Relaxed structures: Fm-3m RbCl(100) on P63mc AlN(11-20)

5 cells of RbCl(100) on 4 of AlN(11-20), with [031] along [0001]; the film is strained by +3.7% and −4.0% in the plane and +0.3% along its normal. The learned potential PET-MAD placed the film on the substrate, for up to three pairs of terminations. DFT then relaxed up to 6 Å on each side of the interface, with the rest of the substrate held and the rest of the film rigid, and the same atoms of each slab alone.

The interface (96 Al, 30 Cl, 96 N and 30 Rb atoms), relaxed in r2SCAN+rVV10:
252
Lattice="9.9436 0 0 0 10.7442 0 0 0 50.4" pbc="T T F"
N 3.107 0.896 7.018
N 8.079 0.896 7.018
N 0.623 4.478 7.019
N 5.595 4.478 7.019
N 3.107 6.269 7.018
N 8.079 6.269 7.018
N 0.623 9.85 7.019
N 5.595 9.85 7.019
Al 4.869 0.734 7.189
Al 9.841 0.734 7.189
Al 2.385 4.64 7.186
Al 7.357 4.64 7.186
Al 4.869 6.106 7.189
Al 9.841 6.106 7.189
Al 2.385 10.012 7.186
Al 7.357 10.012 7.186
N 0.591 1.79 8.538
Al 2.488 1.804 8.501
N 5.563 1.79 8.538
Al 7.459 1.804 8.501
Al 0.001 3.568 8.5
N 3.077 3.582 8.536
Al 4.973 3.568 8.5
N 8.049 3.582 8.536
N 0.591 7.162 8.538
Al 2.488 7.176 8.501
N 5.563 7.162 8.538
Al 7.459 7.176 8.501
Al 0.001 8.94 8.5
Al 4.973 8.94 8.5
N 3.077 8.954 8.536
N 8.049 8.954 8.536
N 3.063 0.905 10.094
Al 4.963 0.891 10.113
N 8.035 0.905 10.094
Al 9.935 0.891 10.113
N 0.577 4.468 10.093
Al 2.478 4.482 10.112
N 5.549 4.468 10.093
Al 7.45 4.482 10.112
N 3.063 6.277 10.094
Al 4.963 6.263 10.113
N 8.035 6.277 10.094
Al 9.935 6.263 10.113
N 0.577 9.84 10.093
N 5.549 9.84 10.093
Al 2.478 9.854 10.112
Al 7.45 9.854 10.112
N 0.582 1.79 11.646
Al 2.478 1.794 11.648
N 5.554 1.79 11.646
Al 7.449 1.794 11.648
N 3.068 3.582 11.645
Al 4.963 3.579 11.648
N 8.039 3.582 11.645
Al 9.935 3.579 11.648
N 0.582 7.162 11.646
Al 2.478 7.166 11.648
N 5.554 7.162 11.646
Al 7.449 7.166 11.648
N 3.068 8.954 11.645
Al 4.963 8.951 11.648
N 8.039 8.954 11.645
Al 9.935 8.951 11.648
N 3.066 0.895 13.195
Al 4.963 0.895 13.195
N 8.038 0.895 13.195
Al 9.935 0.895 13.195
N 0.58 4.477 13.195
Al 2.478 4.477 13.195
N 5.552 4.477 13.195
Al 7.449 4.477 13.195
N 3.066 6.267 13.195
Al 4.963 6.267 13.195
N 8.038 6.267 13.195
Al 9.935 6.267 13.195
N 0.58 9.849 13.195
Al 2.478 9.849 13.195
N 5.552 9.849 13.195
Al 7.449 9.849 13.195
N 0.58 1.791 14.745
Al 2.478 1.791 14.745
N 5.552 1.791 14.745
Al 7.449 1.791 14.745
N 3.066 3.581 14.745
Al 4.963 3.581 14.745
N 8.038 3.581 14.745
Al 9.935 3.581 14.745
N 0.58 7.163 14.745
Al 2.478 7.163 14.745
N 5.552 7.163 14.745
Al 7.449 7.163 14.745
N 3.066 8.954 14.745
Al 4.963 8.954 14.745
N 8.038 8.954 14.745
Al 9.935 8.954 14.745
N 3.066 0.895 16.296
Al 4.963 0.895 16.296
N 8.038 0.895 16.296
Al 9.935 0.895 16.296
N 0.58 4.477 16.296
Al 2.478 4.477 16.296
N 5.552 4.477 16.296
Al 7.449 4.477 16.296
N 3.066 6.267 16.296
Al 4.963 6.267 16.296
N 8.038 6.267 16.296
Al 9.935 6.267 16.296
N 0.58 9.849 16.296
Al 2.478 9.849 16.296
N 5.552 9.849 16.296
Al 7.449 9.849 16.296
N 0.58 1.791 17.847
Al 2.478 1.791 17.847
N 5.552 1.791 17.847
Al 7.449 1.791 17.847
N 3.066 3.581 17.847
Al 4.963 3.581 17.847
N 8.038 3.581 17.847
Al 9.935 3.581 17.847
N 0.58 7.163 17.847
Al 2.478 7.163 17.847
N 5.552 7.163 17.847
Al 7.449 7.163 17.847
N 3.066 8.954 17.847
Al 4.963 8.954 17.847
N 8.038 8.954 17.847
Al 9.935 8.954 17.847
N 3.066 0.888 19.384
Al 4.961 0.894 19.386
N 8.042 0.895 19.387
Al 9.937 0.899 19.4
N 0.574 4.471 19.42
Al 2.47 4.48 19.408
N 5.557 4.481 19.388
Al 7.458 4.489 19.407
N 3.064 6.266 19.408
Al 4.964 6.267 19.4
N 8.041 6.277 19.418
Al 9.939 6.266 19.419
N 0.583 9.849 19.39
Al 2.478 9.838 19.4
Al 7.456 9.845 19.398
N 5.56 9.854 19.378
Al 2.466 1.796 20.906
N 5.542 1.799 20.926
Al 7.443 1.816 20.901
Al 4.957 3.593 20.918
N 3.074 8.937 20.939
Al 4.97 8.932 20.89
Al 9.942 8.933 20.918
N 8.047 8.954 20.945
N 0.573 1.796 20.951
N 3.052 3.593 20.969
N 8.029 3.612 20.975
Al 9.931 3.593 20.996
N 0.579 7.136 20.989
Al 2.483 7.143 20.984
N 5.558 7.143 20.951
Al 7.463 7.16 20.994
N 3.061 0.863 22.447
N 5.582 9.864 22.424
Al 4.948 0.865 22.483
N 8.038 0.902 22.452
Al 9.923 0.889 22.52
N 5.563 4.477 22.503
Al 2.484 9.82 22.526
N 0.602 9.861 22.454
Al 7.473 9.863 22.514
N 0.561 4.451 22.614
Al 2.456 4.485 22.583
Al 7.473 4.519 22.581
Al 0.021 6.256 22.623
N 3.08 6.252 22.56
Al 4.983 6.26 22.554
N 8.061 6.306 22.614
Al 7.299 1.964 23.745
Al 4.865 8.794 23.714
Al 2.311 1.885 23.767
Al 4.815 3.368 23.761
Al 9.886 8.807 23.798
N 5.55 1.757 23.987
N 3.065 3.49 24.043
N 5.621 7.218 23.993
N 3.125 8.957 24.026
N 8.129 9.055 24.042
N 0.558 1.735 24.06
Al 9.838 3.451 24.112
N 8.017 3.558 24.072
N 0.659 7.197 24.098
Al 2.491 7.231 24.079
Al 7.404 7.376 24.071
Cl 3.314 6.2 26.061
Cl 0.163 3.998 26.422
Rb 8.821 0.341 26.452
Cl 7.511 7.283 26.613
Rb 6.827 4.284 26.678
Rb 2.961 2.568 26.996
Rb 4.662 9.046 26.956
Rb 0.6 7.155 27.065
Cl 1.742 10.248 27.233
Cl 5.923 1.289 27.333
Rb 9.682 3.508 30.144
Cl 6.721 4.643 30.124
Rb 7.721 7.851 30.13
Cl 8.728 0.302 30.205
Rb 3.751 5.74 30.239
Cl 2.77 2.597 30.262
Cl 0.748 6.731 30.286
Cl 4.731 8.863 30.256
Rb 1.775 10.063 30.323
Rb 5.744 1.375 30.365
Rb 8.713 0.333 33.517
Cl 5.73 1.407 33.517
Rb 2.747 2.481 33.517
Cl 9.707 3.556 33.517
Rb 6.724 4.63 33.517
Cl 3.741 5.705 33.517
Rb 0.758 6.779 33.517
Cl 7.718 7.853 33.517
Rb 4.735 8.928 33.517
Cl 1.752 10.002 33.517
Cl 8.713 0.333 36.805
Rb 5.73 1.407 36.805
Cl 2.747 2.481 36.805
Rb 9.707 3.556 36.805
Cl 6.724 4.63 36.805
Rb 3.741 5.705 36.805
Cl 0.758 6.779 36.805
Rb 7.718 7.853 36.805
Cl 4.735 8.928 36.805
Rb 1.752 10.002 36.805
Rb 8.724 0.341 40.095
Cl 5.726 1.402 40.1
Rb 2.758 2.49 40.095
Cl 9.704 3.551 40.1
Rb 6.736 4.639 40.095
Cl 3.738 5.7 40.1
Rb 0.769 6.788 40.095
Cl 7.715 7.849 40.1
Rb 4.747 8.936 40.095
Cl 1.749 9.998 40.1
Cl 8.712 0.329 43.368
Rb 5.731 1.406 43.363
Cl 2.746 2.477 43.368
Rb 9.708 3.555 43.363
Cl 6.724 4.626 43.368
Rb 3.742 5.704 43.363
Cl 0.757 6.775 43.368
Rb 7.719 7.853 43.363
Cl 4.735 8.924 43.368
Rb 1.753 10.001 43.363

The strained slab of Fm-3m RbCl(100) alone (30 Cl and 30 Rb atoms), relaxed in r2SCAN+rVV10:
60
Lattice="9.9436 0 0 0 10.7442 0 0 0 30.24" pbc="T T F"
Rb 8.715 0.342 6.934
Cl 5.728 1.41 6.921
Rb 2.749 2.486 6.93
Cl 9.711 3.568 6.926
Rb 6.727 4.634 6.929
Cl 3.741 5.708 6.92
Rb 0.758 6.795 6.929
Cl 7.714 7.864 6.923
Rb 4.734 8.933 6.928
Cl 1.75 10.011 6.917
Cl 8.717 0.344 10.178
Rb 5.735 1.413 10.183
Cl 2.753 2.487 10.176
Rb 9.717 3.57 10.188
Cl 6.731 4.635 10.177
Rb 3.748 5.706 10.18
Cl 0.768 6.791 10.178
Rb 7.724 7.854 10.187
Cl 4.74 8.933 10.176
Rb 1.759 10.015 10.186
Rb 8.71 0.333 13.472
Cl 5.727 1.407 13.472
Rb 2.744 2.482 13.472
Cl 9.705 3.556 13.472
Rb 6.722 4.631 13.472
Cl 3.739 5.705 13.472
Rb 0.755 6.78 13.472
Cl 7.716 7.854 13.472
Rb 4.733 8.928 13.472
Cl 1.75 10.003 13.472
Cl 8.71 0.333 16.76
Rb 5.727 1.407 16.76
Cl 2.744 2.482 16.76
Rb 9.705 3.556 16.76
Cl 6.722 4.631 16.76
Rb 3.739 5.705 16.76
Cl 0.755 6.78 16.76
Rb 7.716 7.854 16.76
Cl 4.733 8.928 16.76
Rb 1.75 10.003 16.76
Rb 8.722 0.342 20.05
Rb 2.756 2.49 20.05
Rb 6.733 4.639 20.05
Rb 0.767 6.788 20.05
Rb 4.745 8.937 20.05
Cl 5.724 1.403 20.055
Cl 9.702 3.552 20.055
Cl 3.735 5.701 20.055
Cl 7.713 7.849 20.055
Cl 1.747 9.998 20.055
Cl 8.71 0.329 23.323
Rb 5.728 1.407 23.318
Cl 2.744 2.478 23.323
Rb 9.706 3.555 23.318
Cl 6.721 4.627 23.323
Rb 3.739 5.704 23.318
Cl 0.755 6.776 23.323
Rb 7.717 7.853 23.318
Cl 4.733 8.924 23.323
Rb 1.751 10.002 23.318
